Relaxed structures from a DFT study of an ordered monolayer of the thiol C12H10S (R-SH → RS* + H*, R = biphenyl-4-yl, H* on a surface anion) on bare monoclinic ZrO2(-111)

They can include metastable forms, forms that only their symmetry keeps from distorting, and reference structures, such as a clean host or a free molecule. Many lattices were held, and may come from another functional. Learned potentials proposed many of the starting structures, and made any amorphous part.

A slab (24 C, 20 H, 24 O, 2 S and 12 Zr atoms), relaxed in rev-vdW-DF2 with the first 12 atoms held:
82
Lattice="6.3199 3.705 0 -5.6504 3.705 0 0 0 36" pbc="T T F"
O -3.968 3.232 1
O 5.032 4.147 1.446
O -1.214 4.237 1.537
Zr -2.443 2.347 1.899
O 2.582 4.364 1.926
O 1.8 2.027 2.142
Zr 3.832 2.599 2.155
Zr 0.589 0.353 2.428
Zr 0.657 3.833 2.431
O 0.226 5.848 2.948
O -0.562 2.257 3.149
O -3.377 3.098 3.498
O 3.768 2.971 4.139
O 1.047 3.91 4.522
O 0.248 0.315 4.749
Zr -0.103 5.777 5.064
O -1.397 4.168 5.226
Zr -0.269 2.309 5.333
Zr -3.363 3.571 5.516
O -2.216 1.727 5.617
Zr 2.795 3.863 5.774
O 1.808 1.878 6.096
O 1.657 5.691 6.307
O 4.525 2.929 6.647
O -0.212 2.802 7.385
O -2.993 3.628 7.706
O 2.471 3.771 7.903
Zr 1.537 1.773 8.26
O 0.217 0.186 8.367
Zr 2.06 5.768 8.544
Zr 4.554 3.316 8.623
O 0.106 5.164 8.808
Zr -1.237 3.581 8.978
O -2.258 1.607 9.257
O -2.316 5.472 9.336
O 0.46 2.58 9.925
H 0.379 1.926 10.656
S -4.69 3.202 10.926
H 3.662 4.814 11.509
H -0.294 5.28 11.495
S -1.404 4.537 11.801
C 3.171 5.114 12.438
C 2.179 6.107 12.406
H 1.076 2.946 12.578
C -0.787 3.796 13.308
C 0.408 3.079 13.434
H 4.333 3.767 13.606
C 3.554 4.531 13.642
C 1.579 6.476 13.623
H 0.815 7.258 13.627
H -2.535 4.518 14.325
C -1.592 3.982 14.434
C 0.788 2.598 14.688
H 1.76 2.111 14.782
C 1.959 5.876 14.818
C 2.971 4.898 14.869
H 4.775 2.86 15.282
C -1.213 3.478 15.672
H 1.451 6.194 15.729
C -0.004 2.786 15.837
C 4.375 3.284 16.204
C 3.417 4.313 16.157
H -3.888 4.494 16.43
H -1.88 3.62 16.523
C 0.412 2.304 17.174
C 1.348 1.266 17.321
C 2.923 4.783 17.39
H 2.176 5.578 17.416
H -0.077 5.674 17.412
C -0.82 6.476 17.416
C -0.118 2.871 18.349
H -0.829 3.697 18.283
C 4.338 3.259 18.627
C 3.373 4.267 18.602
C -3.913 4.519 18.581
H -3.187 3.706 18.665
H 2.963 4.657 19.538
C 0.264 2.416 19.61
H 4.702 2.858 19.576
C 1.194 1.383 19.734
H -0.166 2.879 20.502
H 1.498 1.027 20.721

A slab (24 C, 20 H, 24 O, 2 S and 12 Zr atoms), relaxed in rev-vdW-DF2 with the first 12 atoms held:
82
Lattice="6.3199 3.705 0 -5.6504 3.705 0 0 0 36" pbc="T T F"
O -3.968 3.232 1
O 5.032 4.147 1.446
O -1.214 4.237 1.537
Zr -2.443 2.347 1.899
O 2.582 4.364 1.926
O 1.8 2.027 2.142
Zr 3.832 2.599 2.155
Zr 0.589 0.353 2.428
Zr 0.657 3.833 2.431
O 0.226 5.848 2.948
O -0.562 2.257 3.149
O -3.377 3.098 3.498
O 3.769 2.975 4.143
O 1.052 3.919 4.525
O 0.243 0.314 4.75
Zr -0.107 5.777 5.067
O -1.407 4.168 5.188
Zr -0.277 2.317 5.324
Zr -3.367 3.583 5.51
O -2.216 1.727 5.628
Zr 2.804 3.853 5.79
O 1.781 1.887 6.095
O 1.658 5.695 6.324
O 4.52 2.883 6.665
O -0.207 2.893 7.37
O -3.006 3.671 7.665
O 2.443 3.765 7.91
Zr 1.505 1.801 8.262
O 0.219 0.198 8.384
Zr 2.074 5.791 8.495
Zr 4.557 3.307 8.666
O -2.198 1.6 9.034
Zr -1.273 3.599 8.955
O 0.172 5.213 9.016
O -2.335 5.454 9.309
O 0.391 2.618 9.959
H 0.293 1.963 10.688
S -3.514 3.436 10.894
H 0.897 4.854 11.194
S 5.092 4.006 11.48
H 4.029 4.85 11.454
C 1.407 5.046 12.141
C 2.421 6.019 12.212
H 3.018 2.102 12.347
C 4.703 3.264 13.054
C 3.617 2.402 13.212
H 0.174 3.645 13.168
C 0.998 4.356 13.28
C -3.242 2.477 13.448
H -2.401 3.172 13.515
H 0.045 0.535 14.023
C 5.484 3.607 14.16
C 3.277 1.959 14.49
C 1.57 4.595 14.542
H -3.274 5.058 14.598
C 2.66 5.49 14.575
H -0.368 2.652 14.801
C 5.16 3.121 15.421
H 3.206 5.657 15.504
C -1.626 6.02 15.628
C 0.033 3.002 15.754
C 1.046 3.978 15.782
H -3.446 4.086 16.324
H 0.173 7.069 16.253
H -1.299 1.734 16.871
C -0.499 2.476 16.931
C 1.503 4.388 17.049
C -2.023 5.583 16.988
H 2.284 5.147 17.132
C -2.985 4.575 17.185
H 4.921 3.271 18.04
C 4.187 2.468 18.138
C -0.03 2.895 18.176
C 0.977 3.857 18.225
C -3.365 4.173 18.464
H -4.122 3.391 18.581
H -0.455 2.487 19.096
H 1.361 4.201 19.189
C -1.837 5.768 19.418
C -2.79 4.763 19.591
H 4.269 2.542 20.288
H -3.087 4.448 20.594

A slab (24 C, 20 H, 24 O, 2 S and 12 Zr atoms), relaxed in rev-vdW-DF2 with the first 12 atoms held:
82
Lattice="6.3199 3.705 0 -5.6504 3.705 0 0 0 36" pbc="T T F"
O -3.968 3.232 1
O 5.032 4.147 1.446
O -1.214 4.237 1.537
Zr -2.443 2.347 1.899
O 2.582 4.364 1.926
O 1.8 2.027 2.142
Zr 3.832 2.599 2.155
Zr 0.589 0.353 2.428
Zr 0.657 3.833 2.431
O 0.226 5.848 2.948
O -0.562 2.257 3.149
O -3.377 3.098 3.498
O 3.76 2.953 4.135
O 1.04 3.893 4.525
O 0.258 0.324 4.752
Zr -0.102 5.774 5.054
O -1.385 4.165 5.279
Zr -0.266 2.304 5.361
Zr -3.358 3.56 5.516
O -2.223 1.726 5.578
Zr 2.796 3.871 5.761
O 1.83 1.869 6.132
O 1.652 5.695 6.274
O 4.53 2.965 6.612
O -0.252 2.676 7.434
O -3 3.529 7.761
O 2.53 3.829 7.901
Zr 1.488 1.727 8.261
O 0.179 0.162 8.368
Zr 1.993 5.765 8.547
Zr 4.542 3.24 8.592
O 0.036 5.156 8.571
Zr -1.221 3.653 9.071
O -2.358 5.484 9.285
O -2.304 1.525 9.559
O 0.52 2.641 9.899
H -2.336 1.586 10.544
H 0.671 2.46 10.846
S 1.511 6.746 10.857
S -1.512 4.31 11.54
H 2.198 3.889 11.642
C 2.138 5.958 12.309
H -0.683 1.506 12.484
C 2.36 4.58 12.476
C -0.818 3.619 13
C -0.56 2.264 13.267
H -4.047 4.18 13.265
C -3.964 3.102 13.406
C 2.705 4.063 13.732
H 2.807 2.98 13.849
H -0.82 5.6 13.848
C -0.676 4.537 14.061
C -0.24 1.846 14.565
C -3.64 2.582 14.645
H -0.108 0.78 14.761
C 2.826 4.905 14.849
C -0.384 4.11 15.344
H -3.457 3.258 15.481
C -0.178 2.751 15.633
H 4.604 3.014 15.701
C 3.066 4.423 16.226
H -0.291 4.835 16.152
C 4.014 3.433 16.518
H 1.693 1.015 16.604
C 0.041 2.328 17.033
H 1.61 5.771 17.089
C 2.351 4.993 17.294
C 1.031 1.399 17.383
C 4.243 3.027 17.833
H -1.538 3.587 17.804
C -0.748 2.876 18.061
H -0.645 5.979 18.05
C 2.558 4.57 18.605
C 1.22 1.014 18.71
C 3.509 3.586 18.88
H -3.647 3.998 18.958
C -0.557 2.498 19.388
H 1.969 5.008 19.415
C 0.426 1.561 19.719
H 3.682 3.258 19.907
H -1.193 2.924 20.169
H 0.573 1.261 20.76

A slab (12 C, 10 H, 24 O, 1 S and 12 Zr atoms), relaxed in rev-vdW-DF2 with the first 12 atoms held:
59
Lattice="6.3199 3.705 0 -5.6504 3.705 0 0 0 36" pbc="T T F"
O -3.968 3.232 1
O 5.032 4.147 1.446
O -1.214 4.237 1.537
Zr -2.443 2.347 1.899
O 2.582 4.364 1.926
O 1.8 2.027 2.142
Zr 3.832 2.599 2.155
Zr 0.589 0.353 2.428
Zr 0.657 3.833 2.431
O 0.226 5.848 2.948
O -0.562 2.257 3.149
O -3.377 3.098 3.498
O 3.766 2.962 4.146
O 1.05 3.916 4.527
O 0.243 0.312 4.753
Zr -0.099 5.772 5.054
O -1.401 4.168 5.22
Zr -0.279 2.312 5.338
Zr -3.369 3.576 5.517
O -2.227 1.721 5.614
Zr 2.79 3.856 5.787
O 1.785 1.876 6.106
O 1.649 5.697 6.332
O 4.548 2.916 6.653
O -0.227 2.818 7.386
O -3.018 3.655 7.683
O 2.44 3.747 7.894
Zr 1.5 1.791 8.286
Zr 2.085 5.754 8.544
O 0.26 0.166 8.595
Zr 4.569 3.275 8.615
O -2.17 1.541 9.039
Zr -1.297 3.592 8.989
O 0.145 5.187 8.988
O -2.337 5.479 9.356
O 0.394 2.649 9.946
H 0.248 2.033 10.697
S -3.231 2.864 10.933
H 0.288 6.874 11.667
C -4.086 4.102 11.855
C 0.177 0.313 12.078
H -2.303 5.252 12.274
C 2.265 1.48 12.412
C -0.488 1.295 12.815
H -1.574 1.231 12.922
C 1.597 2.454 13.143
C 0.207 2.393 13.358
H 0.863 5.035 13.539
H 2.174 3.273 13.578
C -0.489 3.444 14.129
C -0.006 4.767 14.146
H -2.03 2.13 14.899
C -1.64 3.151 14.883
C -0.636 5.75 14.91
H -0.239 6.768 14.905
C -2.274 4.136 15.638
C -1.771 5.438 15.662
H -3.166 3.883 16.216
H 3.384 2.502 16.259

A slab (12 C, 10 H, 24 O, 1 S and 12 Zr atoms), relaxed in rev-vdW-DF2 with the first 12 atoms held:
59
Lattice="6.3199 3.705 0 -5.6504 3.705 0 0 0 36" pbc="T T F"
O -3.968 3.232 1
O 5.032 4.147 1.446
O -1.214 4.237 1.537
Zr -2.443 2.347 1.899
O 2.582 4.364 1.926
O 1.8 2.027 2.142
Zr 3.832 2.599 2.155
Zr 0.589 0.353 2.428
Zr 0.657 3.833 2.431
O 0.226 5.848 2.948
O -0.562 2.257 3.149
O -3.377 3.098 3.498
O 3.765 2.971 4.148
O 1.049 3.905 4.522
O 0.246 0.316 4.747
Zr -0.109 5.774 5.07
O -1.401 4.169 5.223
Zr -0.27 2.307 5.313
Zr -3.37 3.569 5.511
O -2.216 1.725 5.616
Zr 2.799 3.859 5.795
O 1.796 1.877 6.113
O 1.651 5.688 6.298
O 4.539 2.929 6.677
O -0.212 2.823 7.364
O -3.014 3.64 7.675
O 2.469 3.763 7.931
Zr 1.525 1.769 8.277
O 0.225 0.206 8.491
Zr 2.072 5.773 8.554
Zr 4.555 3.307 8.67
Zr -1.252 3.578 8.908
O 0.112 5.199 8.871
O -2.174 1.625 9.149
O -2.343 5.435 9.364
O 0.44 2.673 9.955
H 0.98 3.206 10.572
S -3.939 2.621 11.043
H -0.249 5.15 11.355
C -0.268 6.137 11.819
C 0.883 6.943 11.76
C 0.166 0.773 12.42
H 1.045 1.422 12.4
H 3.382 2.166 12.527
C 4.249 2.832 12.525
C -0.961 1.162 13.14
C 4.216 4.047 13.231
H -0.932 2.115 13.674
H -2.917 2.853 13.961
C 3.042 4.424 14.05
H 2.379 2.384 14.378
C 2.76 5.768 14.356
C 2.165 3.442 14.55
C 1.641 6.116 15.111
H -4.885 3.464 15.317
C 1.04 3.791 15.297
C 0.767 5.132 15.577
H 0.38 3.007 15.679
H -0.114 5.408 16.159

A slab (12 C, 10 H, 24 O, 1 S and 12 Zr atoms), relaxed in rev-vdW-DF2 with the first 12 atoms held:
59
Lattice="6.3199 3.705 0 -5.6504 3.705 0 0 0 36" pbc="T T F"
O -3.968 3.232 1
O 5.032 4.147 1.446
O -1.214 4.237 1.537
Zr -2.443 2.347 1.899
O 2.582 4.364 1.926
O 1.8 2.027 2.142
Zr 3.832 2.599 2.155
Zr 0.589 0.353 2.428
Zr 0.657 3.833 2.431
O 0.226 5.848 2.948
O -0.562 2.257 3.149
O -3.377 3.098 3.498
O 3.766 2.971 4.146
O 1.049 3.909 4.522
O 0.246 0.317 4.747
Zr -0.105 5.775 5.067
O -1.401 4.17 5.217
Zr -0.271 2.309 5.32
Zr -3.369 3.575 5.512
O -2.216 1.727 5.624
Zr 2.798 3.858 5.789
O 1.791 1.88 6.113
O 1.655 5.691 6.302
O 4.538 2.924 6.667
O -0.206 2.841 7.369
O -3.015 3.653 7.676
O 2.463 3.758 7.918
Zr 1.522 1.781 8.291
O 0.226 0.193 8.484
Zr 2.066 5.768 8.541
Zr 4.554 3.309 8.654
Zr -1.269 3.58 8.917
O 0.127 5.18 8.879
O -2.189 1.61 9.131
O -2.328 5.456 9.363
O 0.394 2.647 9.96
H 0.262 2.034 10.719
S -3.755 2.84 10.978
H -0.205 5.744 11.054
C -0.117 6.668 11.63
C -5.167 3.567 11.746
H 3.49 2.892 12.247
C 4.435 3.434 12.346
C 0.589 0.976 12.599
H 1.563 1.456 12.737
H 1.875 4.085 12.75
C 4.538 4.532 13.22
C -0.519 1.444 13.309
C 2.063 4.643 13.67
H -0.383 2.316 13.954
C 3.383 4.98 14.031
H -0.038 4.816 14.113
C 0.976 5.069 14.432
C -2.757 2.049 15.192
H -1.748 2.304 15.527
C 1.174 5.852 15.571
C 2.475 6.19 15.947
H 0.319 6.201 16.155
H -3.673 3.089 16.841
